Relaxed point defects in Sc2ZnSe4 (Pnma)

Each is one defect in a periodic cell, named by the atoms that it adds and removes. Nearby atoms may have rearranged, and its site needn't be the most stable one. Unless it was free, the lattice is the bulk crystal's, which may come from another functional.

One interstitial H atom (HSc16Se32Zn8, charge +1), loosely relaxed in r2SCAN+rVV10:
57
Lattice="0 7.7189 -6.37 0 7.7189 6.37 13.3631 0 0" pbc="T T T"
Se 2.253 7.762 -4.858
Se 8.931 7.76 -4.715
Se 5.482 5.843 -4.594
Zn 1.197 9.681 -3.767
Sc 10.112 9.722 -3.261
Sc 6.669 3.912 -3.19
Sc 3.229 5.854 -3.154
Sc 6.68 7.769 -3.191
Zn 12.145 5.825 -2.593
Se 7.868 9.697 -1.792
Se 4.406 3.905 -1.671
Se 4.415 7.768 -1.652
Se 7.717 5.837 -1.61
Se 11.02 7.756 -1.578
Se 4.48 11.608 -1.643
Se 11.109 3.893 -1.523
Se 1.041 5.868 -1.543
Se 11.097 11.628 -1.544
Se 1.18 1.969 -1.416
Se 1.2 9.67 -1.378
Zn 5.484 5.822 -0.596
Zn 5.508 13.596 -0.6
Sc 13.153 7.817 -0.1
Sc 13.35 0.045 0
Sc 3.462 1.983 0.03
Sc 13.345 3.895 0.019
Sc 9.872 5.814 -0.036
Sc 3.525 9.757 -0.012
Sc 13.36 11.645 -0.046
Sc 9.904 13.553 -0.038
H 1.908 6.913 0.389
Zn 7.857 1.962 0.592
Zn 7.879 9.703 0.589
Se 12.171 5.863 1.387
Se 12.185 13.547 1.401
Se 2.251 3.905 1.534
Se 12.238 9.713 1.528
Se 2.253 11.609 1.523
Se 5.622 1.978 1.608
Se 12.32 1.974 1.594
Se 8.93 3.914 1.635
Se 2.35 7.774 1.588
Se 5.632 9.693 1.599
Se 8.929 7.76 1.653
Se 8.925 11.637 1.663
Se 5.487 5.82 1.784
Zn 1.006 9.85 2.604
Sc 6.711 3.906 3.164
Sc 6.677 7.756 3.174
Sc 10.086 9.692 3.163
Sc 3.26 5.743 3.283
Zn 12.139 5.856 3.772
Se 7.833 9.695 4.587
Se 4.396 7.769 4.678
Se 1.034 5.846 4.766
Se 7.732 5.842 4.756
Se 11.098 7.785 4.853

One interstitial H atom (HSc16Se32Zn8, atomic moments summing to 0.7 μB), relaxed in r2SCAN+rVV10:
57
Lattice="0 7.7189 -6.37 0 7.7189 6.37 13.3631 0 0" pbc="T T T"
Se 2.244 7.755 -4.844
Se 8.927 7.756 -4.718
Se 5.486 5.845 -4.596
Zn 1.181 9.688 -3.775
Sc 10.112 9.718 -3.261
Sc 6.666 3.916 -3.19
Sc 6.673 7.766 -3.185
Sc 3.232 5.848 -3.148
Zn 12.163 5.824 -2.593
Se 7.861 9.698 -1.795
Se 4.405 3.894 -1.668
Se 7.713 5.835 -1.6
Se 1.052 5.854 -1.562
Se 4.408 7.77 -1.644
Se 11.038 7.762 -1.585
Se 4.477 11.607 -1.638
Se 11.105 11.623 -1.551
Se 11.113 3.888 -1.532
Se 1.182 1.967 -1.416
Se 1.199 9.677 -1.39
Zn 5.472 5.815 -0.601
Zn 5.503 13.602 -0.606
Sc 9.916 5.82 -0.056
Sc 13.189 7.802 -0.086
Sc 9.934 13.56 -0.057
Sc 13.353 0.052 0
Sc 13.35 3.892 0.011
Sc 3.49 9.756 0.008
Sc 13.359 11.641 -0.039
Sc 3.424 1.982 0.055
H 1.828 6.935 0.396
Zn 7.858 1.961 0.593
Zn 7.891 9.703 0.587
Se 12.176 5.851 1.397
Se 12.186 13.549 1.398
Se 2.242 3.924 1.537
Se 12.243 9.706 1.536
Se 2.243 11.614 1.527
Se 5.623 1.976 1.604
Se 12.306 1.97 1.591
Se 8.929 3.917 1.632
Se 2.337 7.767 1.605
Se 5.64 9.698 1.589
Se 8.93 7.756 1.651
Se 8.927 11.644 1.66
Se 5.49 5.825 1.783
Zn 1.024 9.814 2.597
Sc 6.709 3.908 3.162
Sc 6.675 7.759 3.174
Sc 10.089 9.699 3.15
Sc 3.262 5.748 3.288
Zn 12.162 5.86 3.779
Se 7.833 9.697 4.584
Se 4.397 7.78 4.682
Se 1.047 5.846 4.777
Se 7.732 5.843 4.757
Se 11.103 7.794 4.844

One interstitial H atom (HSc32Se64Zn16, charge -1), relaxed in r2SCAN+rVV10:
113
Lattice="0 -7.7189 -12.74 0 7.7189 -12.74 13.3631 -7.7189 0" pbc="T T T"
Sc 10.14 -5.789 -22.335
Sc 6.662 -3.862 -22.274
Sc 3.215 -1.959 -22.247
Se 7.872 -5.788 -20.894
Se 4.402 -3.884 -20.76
Se 4.417 0.004 -20.792
Se 11.12 -7.737 -20.65
Se 11.12 -3.842 -20.65
Se 1.059 -1.988 -20.68
Se 7.726 -1.927 -20.709
Se 1.18 1.929 -20.506
Zn 5.464 -1.942 -19.724
Sc 0.009 -0.043 -19.121
Zn 7.826 -5.785 -18.51
Se 12.222 -9.734 -17.758
Se 12.324 -5.789 -17.562
Se 2.272 -0.011 -17.602
Se 8.931 -7.726 -17.475
Se 5.574 -5.79 -17.542
Se 2.289 -3.793 -17.498
Se 8.93 -3.849 -17.473
Se 5.497 -1.923 -17.337
Zn 1.204 1.933 -16.565
Zn 1.197 -5.795 -16.497
Sc 6.662 -7.695 -15.968
Sc 10.137 -5.788 -16.009
Sc 6.661 -3.884 -15.966
Sc 3.248 -1.893 -15.855
Sc 6.698 -0.008 -15.94
Zn 12.144 -9.682 -15.381
Zn 12.142 -1.894 -15.382
Se 7.867 -5.789 -14.548
Se 7.831 1.93 -14.506
Se 7.731 -9.628 -14.363
Se 4.43 -7.714 -14.396
Se 4.432 -3.86 -14.392
Se 1.027 -1.957 -14.357
Se 7.733 -1.949 -14.364
Se 4.463 0.019 -14.405
Se 4.465 3.842 -14.402
Se 1.026 5.815 -14.359
Se 11.093 -7.738 -14.317
Se 11.092 -3.84 -14.317
Se 11.095 -11.59 -14.242
Se 11.096 0.013 -14.242
Se 1.195 1.929 -14.184
Se 1.187 -5.79 -14.112
Zn 5.504 -9.639 -13.33
Zn 5.507 -1.932 -13.33
Sc 9.899 -9.644 -12.786
Sc 13.354 -7.728 -12.807
Sc 13.353 -3.85 -12.808
Sc 9.9 -1.934 -12.785
Sc 13.362 -11.573 -12.731
Sc 3.462 -5.789 -12.691
Sc 13.362 -0.005 -12.731
Sc 3.468 1.93 -12.731
Zn 7.896 -5.792 -12.16
Zn 7.883 1.929 -12.119
Se 12.181 -9.63 -11.347
Se 12.26 -5.788 -11.296
Se 12.181 -1.947 -11.347
Se 2.279 -0.054 -11.337
Se 2.28 3.915 -11.339
Se 12.321 -13.508 -11.151
Se 2.259 -7.732 -11.218
Se 2.259 -3.849 -11.216
Se 8.934 -11.567 -11.066
Se 8.943 -7.726 -11.077
Se 5.651 -5.79 -11.144
Se 8.943 -3.854 -11.079
Se 8.934 -0.013 -11.065
Se 5.627 1.929 -11.128
Se 5.497 -9.655 -10.949
Se 5.497 -1.923 -10.949
Zn 1.19 1.931 -10.425
Zn 1.211 -5.793 -10.146
Sc 6.686 -7.723 -9.555
Sc 10.17 -5.789 -9.59
Sc 6.687 -3.855 -9.555
Sc 3.216 -1.905 -9.508
Sc 6.661 0.003 -9.533
Zn 12.191 -9.606 -8.954
Zn 12.188 -1.975 -8.955
Se 7.881 -5.789 -8.164
Se 1.173 1.93 -8.108
Se 4.42 -3.864 -8.05
Se 7.728 -1.931 -7.971
Se 4.401 0.023 -8.02
Se 11.144 -7.675 -7.881
Se 11.141 -3.904 -7.879
Se 1.061 -1.874 -7.939
Zn 5.468 -1.917 -6.984
Sc 9.94 -9.623 -6.423
Sc 0.009 -3.817 -6.381
Sc 9.94 -1.953 -6.422
Sc 3.464 -5.79 -6.346
Sc 0.127 0.201 -6.34
Sc 3.178 1.929 -6.31
Sc 0.126 3.657 -6.338
H 1.164 1.929 -5.858
Zn 7.897 -5.792 -5.781
Se 12.222 -9.563 -5.018
Se 2.273 -3.846 -4.865
Se 5.648 -5.79 -4.778
Se 2.293 -0.071 -4.761
Se 8.95 -7.725 -4.704
Se 12.253 -5.79 -4.695
Se 8.948 -3.855 -4.707
Se 5.497 -1.937 -4.598
Sc 10.097 -5.787 -3.179
Sc 6.698 -3.852 -3.2
Sc 3.249 -1.968 -3.114
